Relaxed structures from a DFT study of randomly placed Si atoms on Ta sites in TaSi2 (P6222); 3.2 per 100 lattice sites, or 10% of the Ta sites

They can include metastable forms, forms that only their symmetry keeps from distorting, and reference structures, such as a clean host or a free molecule. Many lattices were held, and may come from another functional. Learned potentials proposed many of the starting structures, and made any amorphous part.

A periodic cell (132 Si and 57 Ta atoms), relaxed in PBEsol with the lattice free:
189
Lattice="-11.8827 4.1375 0.0273 2.3991 4.1158 -13.1594 -7.1115 -12.4036 -6.5818" pbc="T T T"
Ta -10.612 -6.136 -18.699
Ta -5.84 -6.21 -18.618
Si -12.937 -4.771 -18.625
Si -8.18 -4.781 -18.635
Si -15.407 -3.491 -18.643
Ta -7.113 -8.315 -16.455
Si -4.708 -7.191 -16.461
Si -9.522 -6.97 -16.487
Si -7.165 -5.551 -16.475
Si -11.791 -5.436 -16.459
Si -2.369 -2.789 -16.512
Ta -11.887 0.01 -16.46
Si -4.712 -4.76 -16.444
Ta -14.179 -4.134 -16.431
Ta -9.409 -4.085 -16.406
Si -6.984 -2.801 -16.414
Si -11.796 -2.729 -16.411
Si -14.145 -1.376 -16.424
Si -9.494 -1.324 -16.386
Si -4.701 -1.318 -16.43
Ta -7.088 0.005 -16.416
Si -3.575 -3.446 -14.387
Si -8.36 -8.951 -14.254
Si -10.726 -7.578 -14.295
Ta -8.303 -6.233 -14.265
Ta -3.586 -6.207 -14.305
Si -10.719 -4.862 -14.268
Si -15.452 -4.806 -14.258
Si -5.91 -4.832 -14.254
Ta -1.167 -2.065 -14.302
Si -10.654 0.636 -14.254
Si -1.091 0.657 -14.251
Si -5.886 -7.646 -14.247
Ta -13.027 -6.147 -14.216
Si -8.059 -3.591 -14.242
Si -12.963 -3.439 -14.185
Si -10.153 -2.356 -14.228
Ta -5.877 -2.081 -14.17
Si -13.111 -0.66 -14.21
Si -3.499 -0.738 -14.205
Si -8.256 -0.634 -14.202
Si -5.822 0.653 -14.236
Ta -8.298 2.038 -14.226
Ta -3.506 2.05 -14.224
Si -10.71 3.449 -14.232
Si -5.946 3.474 -14.22
Si -8.211 4.787 -14.228
Si -5.888 -8.966 -12.077
Si -10.613 -8.936 -12.085
Si -13.096 -7.616 -12.06
Si -8.377 -7.622 -12.067
Ta -15.435 -6.236 -12.082
Ta -5.957 -6.239 -12.061
Si -3.564 -4.874 -12.073
Si -15.463 -3.523 -12.056
Si -4.058 -2.387 -12.129
Ta -8.398 -2.126 -12.079
Si -10.768 -0.738 -12.092
Si -1.123 -0.673 -12.07
Si -5.953 -0.635 -12.063
Si -13.166 0.734 -12.057
Ta -1.136 2.078 -12.067
Si 1.295 3.448 -12.061
Si -8.199 3.456 -12.056
Si -3.491 3.519 -12.05
Si -1.179 4.809 -12.07
Ta -10.712 -6.197 -12.034
Si -8.341 -4.865 -12.04
Si -6.183 -3.588 -12.031
Si -10.838 -3.451 -12.047
Ta -13.148 -2.057 -11.961
Si -8.373 0.621 -12.028
Si -3.514 0.613 -12.046
Ta -10.67 2.037 -12.047
Ta -5.847 2.05 -12.017
Si -10.723 4.761 -12.044
Si -5.801 4.827 -11.993
Ta -8.237 6.183 -12.033
Si -13.152 -4.828 -11.939
Si -7.077 -11.077 -9.876
Si -9.465 -9.596 -9.868
Ta -11.826 -8.307 -9.913
Ta -7.094 -8.272 -9.89
Si -14.179 -6.966 -9.863
Si -9.498 -6.964 -9.858
Si -4.806 -6.901 -9.858
Si -16.572 -5.457 -9.89
Si -7.143 -5.452 -9.865
Ta -4.776 -4.088 -9.885
Si -2.389 -2.658 -9.909
Si -4.673 -1.412 -9.882
Si -9.544 -1.318 -9.865
Ta -11.888 0.06 -9.851
Si -4.72 1.082 -9.857
Si 0.035 1.29 -9.874
Si -7.161 2.724 -9.876
Si -2.298 2.749 -9.854
Ta -9.434 4.113 -9.864
Ta -9.571 -4.163 -9.847
Si -14.286 -3.586 -9.752
Si -11.846 -2.751 -9.838
Si -7.197 -2.817 -9.847
Si -14.274 -1.071 -9.823
Ta -7.12 -0.056 -9.847
Ta -2.322 -0.013 -9.825
Si -9.484 1.299 -9.849
Si -11.839 2.818 -9.845
Si -4.738 3.523 -9.84
Si -7.019 5.448 -9.832
Si -9.442 6.855 -9.844
Si -11.93 -5.62 -9.74
Ta -10.652 -10.321 -7.673
Ta -5.903 -10.309 -7.689
Si -8.36 -8.904 -7.671
Si -13.068 -8.847 -7.725
Si -10.623 -7.582 -7.668
Si -5.912 -7.554 -7.699
Ta -8.297 -6.189 -7.675
Ta -3.531 -6.163 -7.706
Si -13.551 -5.936 -7.655
Si -5.987 -4.759 -7.688
Si -15.59 -4.681 -7.676
Si -3.496 -3.44 -7.677
Ta -5.943 -2.068 -7.681
Si -8.37 -0.675 -7.652
Si -1.106 0.657 -7.663
Ta -8.288 2.055 -7.655
Ta -3.602 2.073 -7.7
Ta 1.201 2.055 -7.686
Si -10.708 3.47 -7.658
Si -5.959 3.515 -7.664
Si -8.251 4.782 -7.659
Si -15.429 -7.646 -7.642
Si -10.72 -4.831 -7.607
Si -8.297 -3.481 -7.648
Si -13.029 -3.431 -7.637
Ta -10.701 -2.086 -7.636
Si -3.599 -0.661 -7.648
Si -13.095 -0.62 -7.636
Si -5.895 0.63 -7.65
Si -10.628 0.662 -7.649
Ta -13.039 2.081 -7.64
Si -5.89 -8.861 -5.478
Si -13.017 -7.476 -5.522
Ta -15.411 -6.151 -5.505
Ta -5.924 -6.155 -5.528
Si -8.239 -4.777 -5.464
Si -3.495 -4.77 -5.489
Si -5.976 -3.453 -5.474
Si -15.477 -3.418 -5.469
Ta -13.043 -2.052 -5.459
Ta -8.307 -2.061 -5.456
Ta -3.545 -2.059 -5.465
Si -5.877 -0.67 -5.469
Si -1.118 -0.66 -5.479
Si -8.348 0.652 -5.465
Si -3.601 0.663 -5.487
Ta -10.666 2.071 -5.457
Ta -5.931 2.058 -5.489
Ta -1.175 2.062 -5.482
Si -8.245 3.466 -5.462
Si -10.73 4.786 -5.459
Si -8.208 -7.572 -5.435
Ta -10.631 -6.194 -5.41
Si -12.976 -4.815 -5.438
Si -10.715 -3.459 -5.435
Si -10.63 -0.654 -5.449
Si -13.103 0.674 -5.445
Ta -4.727 -4.103 -3.286
Si -11.872 -2.793 -3.269
Si -7.104 -2.83 -3.268
Si -2.35 -2.8 -3.28
Si -14.252 -1.305 -3.277
Si -9.485 -1.319 -3.257
Si -4.733 -1.313 -3.274
Ta -11.861 0.008 -3.256
Ta -7.114 -0.01 -3.278
Ta -2.353 0.008 -3.289
Si -9.481 1.321 -3.268
Si -4.733 1.317 -3.29
Si -11.857 2.819 -3.262
Si -7.106 2.803 -3.288
Ta -9.479 4.129 -3.268
Si -3.59 -0.641 -1.092
Si -5.865 0.695 -1.115
Si -1.113 0.674 -1.089
Ta -13.04 2.077 -1.062
Ta -8.285 2.084 -1.08
Si -10.716 3.477 -1.072

A periodic cell (132 Si and 57 Ta atoms), relaxed in PBEsol with the lattice free:
189
Lattice="-2.3826 4.0706 13.1459 11.9189 -4.136 6.5947 7.1603 12.3622 -0.045" pbc="T T T"
Si 1.126 0.677 1.075
Ta 3.551 2.064 1.08
Si 3.532 4.788 1.077
Si 5.907 8.963 1.079
Si 4.783 6.805 3.222
Si 9.553 6.952 3.232
Ta 7.14 8.205 3.191
Si 9.518 9.566 3.228
Si 7.132 11.034 3.248
Si 4.736 -1.305 3.258
Ta 2.345 0.012 3.267
Si -0.042 1.31 3.267
Si 4.73 1.317 3.274
Si 2.355 2.797 3.272
Si 7.154 2.818 3.268
Ta 4.748 4.12 3.325
Ta 9.532 4.188 3.314
Si 2.368 5.408 3.279
Si 4.76 9.521 3.275
Si 7.132 5.527 3.354
Si 10.753 -0.58 5.39
Ta 5.909 2.07 5.439
Si 10.954 4.717 5.44
Si 8.841 5.935 5.353
Si 8.342 8.816 5.415
Ta 5.94 10.27 5.449
Ta 10.668 10.258 5.391
Si 8.281 11.655 5.429
Si 6.002 12.982 5.441
Si 5.852 -0.674 5.461
Si 3.596 0.623 5.469
Si 8.273 0.78 5.548
Ta 1.166 2.026 5.464
Ta 10.714 2.092 5.532
Si 8.275 3.333 5.524
Si 3.505 3.433 5.486
Si 13.1 3.449 5.469
Si 1.219 4.749 5.469
Si 5.951 4.783 5.529
Ta 3.537 6.153 5.468
Ta 13.139 6.232 5.462
Si 15.476 7.488 5.461
Si 5.883 7.551 5.45
Si 10.786 7.624 5.473
Si 3.635 8.845 5.451
Si 13.095 9.019 5.519
Si 8.695 -2.337 5.653
Si 8.46 -0.464 7.634
Si 15.571 3.389 7.644
Si 8.266 4.869 7.586
Ta 10.688 6.134 7.614
Si 8.299 7.464 7.61
Si 10.668 8.864 7.64
Ta 8.309 10.229 7.617
Ta 3.557 10.266 7.634
Si 13.489 10.666 7.63
Si 10.842 11.644 7.586
Si 5.996 11.661 7.639
Si 8.299 12.956 7.61
Ta 5.954 14.374 7.626
Ta 10.659 -2.063 7.652
Si 13.177 -0.648 7.671
Si 10.779 0.617 7.675
Si 5.93 0.783 7.696
Ta 3.54 1.998 7.675
Ta 13.134 2.057 7.679
Si 8.849 2.3 7.741
Si 1.231 3.417 7.654
Si 5.977 3.409 7.655
Si 10.959 3.533 7.689
Si 3.514 4.733 7.663
Si 13.129 4.802 7.653
Ta 1.182 6.149 7.651
Ta 5.922 6.145 7.712
Ta 15.49 6.151 7.676
Si 3.603 7.554 7.652
Si 13.14 7.613 7.676
Si 17.924 7.551 7.67
Si 5.881 8.86 7.65
Si 15.426 8.865 7.708
Si 7.167 2.665 9.836
Ta -0.002 4.049 9.845
Ta 9.519 4.031 9.805
Ta 14.307 4.07 9.846
Si 11.909 5.396 9.829
Si 9.501 6.883 9.824
Ta 2.327 8.195 9.837
Ta 7.122 8.189 9.846
Si 4.734 9.51 9.843
Si 9.508 9.491 9.825
Si 11.96 10.878 9.777
Si 7.137 10.984 9.827
Ta 4.755 12.304 9.835
Ta 9.552 12.272 9.79
Si 7.173 13.611 9.802
Si 9.502 -1.367 9.888
Ta 7.125 -0.055 9.9
Ta 11.894 -0.037 9.89
Si 4.749 1.255 9.875
Si 9.485 1.254 9.904
Si 11.929 2.746 9.878
Si 2.38 2.752 9.859
Ta 4.768 4.059 9.859
Si 2.38 5.389 9.852
Si 7.142 5.379 9.873
Si 4.731 6.898 9.876
Si 14.287 6.863 9.866
Ta 11.899 8.188 9.857
Ta 16.669 8.202 9.86
Si 14.234 9.531 9.878
Si -1.213 3.393 12.041
Si 3.521 3.433 12.048
Si 13.048 3.423 12.049
Si 1.237 4.742 12.033
Si 10.753 4.74 11.998
Ta 8.321 6.149 12.05
Ta 13.096 6.125 12.043
Si 1.097 7.542 12.04
Si 10.655 7.542 12.029
Si 15.423 7.541 12.045
Si 5.885 7.565 12.036
Si 8.381 8.854 12.031
Ta 5.927 10.286 12.044
Ta 10.712 10.258 12.024
Si 3.481 11.579 12.03
Si 8.307 11.665 12.003
Si 13.044 11.656 12.031
Si 6.02 12.992 11.992
Si 10.78 12.965 11.996
Ta 8.355 14.384 11.993
Si 10.65 -0.713 12.069
Si 8.364 0.614 12.111
Ta 5.938 2.02 12.061
Ta 10.719 2.006 12.058
Si 8.282 3.421 12.061
Si 6.011 4.73 12.054
Ta 3.552 6.167 12.062
Si 13.142 8.848 12.056
Si 3.512 8.946 12.077
Ta 15.487 10.256 12.051
Si 10.687 0.59 14.237
Ta 3.577 2.029 14.229
Si 1.232 3.434 14.229
Si 6.027 3.431 14.245
Si 10.769 3.451 14.199
Si 13.046 4.741 14.233
Si 3.518 4.766 14.236
Ta 5.962 6.169 14.23
Ta 10.708 6.153 14.196
Si 13.147 7.535 14.231
Si 8.396 7.569 14.244
Si 5.997 8.844 14.216
Si 15.438 8.846 14.236
Si 10.693 8.865 14.216
Ta 8.386 10.286 14.207
Ta 13.11 10.261 14.237
Si 4.125 10.528 14.241
Si 10.803 11.68 14.21
Si 6.199 11.776 14.178
Si 8.364 13.019 14.192
Ta 5.984 14.399 14.196
Si 8.378 -0.705 14.287
Si 5.896 0.63 14.273
Ta 8.369 2.036 14.3
Si 8.379 4.763 14.292
Si 3.587 7.602 14.256
Si 9.551 3.527 16.334
Si 9.536 1.075 16.434
Ta 4.751 4.109 16.403
Si 11.827 5.372 16.398
Si 9.523 6.884 16.431
Si 14.257 6.853 16.398
Ta 11.913 8.204 16.414
Si 9.57 9.52 16.395
Si 14.289 9.489 16.426
Si 16.687 10.925 16.417
Si 11.925 11.037 16.411
Ta 9.552 12.343 16.395
Si 11.941 13.744 16.434
Si 7.003 2.701 16.541
Si 11.956 2.691 16.455
Si 7.179 5.41 16.465
Ta 14.295 12.335 16.452
Ta 10.674 2 18.613
Si 10.639 4.732 18.59
Ta 13.047 6.105 18.565
Si 13.15 8.839 18.607
Ta 15.508 10.201 18.613
Si 8.496 0.495 18.674

A periodic cell (132 Si and 57 Ta atoms), relaxed in PBEsol with the lattice free:
189
Lattice="-4.7315 -0.0207 13.1493 11.8883 -4.1197 6.6029 7.1511 12.4115 0.0001" pbc="T T T"
Si 1.157 0.63 1.063
Si 3.521 4.749 1.101
Ta 5.946 6.176 1.113
Si 5.91 8.896 1.091
Ta 2.392 -0.033 3.243
Si 4.746 -1.309 3.309
Si 0.052 1.274 3.275
Si 4.768 1.312 3.282
Si 2.35 2.671 3.319
Si 7.144 2.824 3.293
Ta 4.749 4.1 3.293
Si 2.375 5.398 3.282
Si 7.141 5.437 3.314
Si 4.764 6.905 3.305
Si 9.549 6.855 3.29
Ta 7.154 8.223 3.276
Si 4.762 9.544 3.276
Si 9.522 9.571 3.315
Si 7.141 11.045 3.257
Ta 9.525 4.132 3.366
Si 0.658 2.332 5.437
Ta 5.95 10.322 5.438
Ta 8.332 -2.045 5.492
Si 1.153 -0.688 5.467
Si 10.667 -0.653 5.51
Si 5.89 -0.624 5.485
Si -1.228 0.588 5.48
Si 3.594 0.691 5.454
Si 8.4 0.685 5.499
Ta 5.975 2.068 5.47
Ta 10.743 2.073 5.511
Si 3.513 3.424 5.482
Si 8.271 3.486 5.521
Si 13.15 3.452 5.47
Si 1.243 4.824 5.47
Si 5.989 4.782 5.496
Si 10.777 4.814 5.538
Ta 3.542 6.166 5.488
Ta 8.315 6.235 5.52
Ta 13.127 6.203 5.467
Si 5.904 7.595 5.495
Si 15.438 7.647 5.525
Si 10.639 7.654 5.509
Si 3.622 8.915 5.472
Si 8.315 9.039 5.527
Si 13.144 8.954 5.463
Ta 10.707 10.363 5.517
Si 1.273 0.799 7.544
Ta 5.99 -2.051 7.641
Ta -1.138 2.031 7.624
Si 3.622 7.621 7.649
Si 6.052 11.685 7.644
Ta 10.711 -2.071 7.696
Si 13.136 -0.682 7.704
Si 3.837 -0.556 7.672
Si 8.389 -0.648 7.686
Si 5.973 0.702 7.676
Si 10.664 0.655 7.707
Ta 13.084 2.049 7.702
Ta 3.623 2.057 7.667
Ta 8.333 2.085 7.71
Si 1.298 3.399 7.651
Si 15.512 3.449 7.728
Si 5.905 3.469 7.708
Si 10.773 3.471 7.696
Si 3.591 4.743 7.705
Si 8.262 4.823 7.693
Si 13.058 4.781 7.67
Ta 1.193 6.182 7.675
Ta 5.918 6.193 7.7
Ta 10.735 6.237 7.732
Ta 15.468 6.213 7.695
Si 17.903 7.617 7.69
Si 8.386 7.669 7.702
Si 13.132 7.652 7.667
Si 5.919 8.934 7.667
Si 15.447 8.958 7.682
Ta 3.567 10.328 7.656
Si 8.893 10.636 7.666
Si 10.888 8.942 7.802
Ta 2.412 -0.062 9.825
Ta -2.333 -0.045 9.84
Si 0.075 1.275 9.819
Ta 0.056 4.084 9.848
Si 4.754 7.15 9.839
Ta 2.35 8.271 9.845
Si 4.775 9.634 9.847
Si 7.256 10.951 9.806
Si 7.087 -2.824 9.853
Si 9.471 -1.353 9.863
Si 4.794 -1.342 9.882
Ta 11.873 -0.064 9.919
Ta 7.146 0.002 9.878
Si 4.782 1.295 9.881
Si 9.485 1.317 9.901
Si 11.888 2.725 9.897
Si 2.46 2.769 9.856
Si 7.069 2.809 9.901
Ta 9.482 4.093 9.877
Ta 14.269 4.1 9.897
Si 4.758 4.71 9.939
Si 11.881 5.216 9.882
Si 2.3 5.498 9.887
Si 7.19 5.493 9.877
Si 9.429 6.883 9.886
Si 14.326 6.916 9.894
Si 11.878 7.644 9.911
Ta 7.156 8.284 9.898
Ta 16.637 8.273 9.871
Si 9.567 9.591 9.87
Si 1.16 -0.675 12.041
Si -1.088 0.628 12.025
Si 3.626 0.646 12.044
Ta 1.23 2.044 12.036
Si -1.196 3.43 12.034
Si 3.631 3.437 12.024
Ta 3.608 6.174 12.002
Ta 13.035 6.199 12.041
Si 3.624 8.91 12.038
Si 13.026 8.956 12.037
Ta 5.97 10.33 12.045
Si 3.566 11.714 12.043
Ta 3.581 -2.061 12.102
Ta 8.267 -2.076 12.059
Si 5.884 -0.653 12.071
Si 10.446 -0.576 12.078
Si 8.304 0.684 12.076
Ta 5.935 2.071 12.122
Ta 10.691 2.054 12.094
Si 8.257 3.476 12.075
Si 13.004 3.457 12.083
Si 1.275 4.755 12.07
Si 10.72 4.768 12.108
Ta 8.31 6.218 12.139
Si 1.165 7.559 12.059
Si 5.904 7.599 12.05
Si 15.382 7.612 12.078
Si 10.682 7.655 12.093
Si 8.383 8.969 12.075
Si 5.932 4.842 12.195
Si -1.092 -0.677 14.235
Si 1.183 0.648 14.245
Ta -1.15 2.03 14.226
Si 1.295 3.449 14.247
Si 13.013 4.797 14.245
Si 6.44 6.505 14.196
Si 3.688 7.528 14.231
Si 8.558 7.734 14.247
Ta 3.601 10.272 14.233
Si 8.299 -3.498 14.252
Ta 5.985 -2.068 14.272
Si 3.649 -0.652 14.259
Si 8.388 -0.677 14.266
Si 5.918 0.659 14.282
Si 10.664 0.656 14.29
Ta 3.583 2.038 14.259
Ta 8.328 2.051 14.254
Si 5.975 3.434 14.337
Si 10.653 3.443 14.331
Si 8.393 4.72 14.347
Si 3.545 4.767 14.258
Ta 10.698 6.204 14.292
Si 13.16 7.614 14.252
Si 5.933 9.013 14.268
Si 10.737 8.985 14.293
Ta 8.379 10.361 14.267
Si 9.554 -1.327 16.443
Si 7.047 5.515 16.408
Si 11.968 5.51 16.449
Ta 7.17 8.248 16.422
Si 7.175 -2.827 16.455
Si 4.804 -1.315 16.461
Ta 2.42 -0.004 16.453
Ta 7.171 -0.033 16.467
Si 4.807 1.322 16.46
Si 9.543 1.304 16.472
Si 7.2 2.773 16.461
Si 11.844 2.812 16.482
Si 9.551 4.712 16.547
Si 14.292 6.962 16.455
Si 9.568 7.152 16.482
Ta 11.942 8.296 16.471
Si 9.563 9.657 16.455
Ta 8.374 -2.099 18.637
Si 6.036 -3.486 18.655
Si 8.416 0.616 18.664
Ta 10.73 2.029 18.697
Si 10.775 4.744 18.691
Ta 13.109 6.186 18.664
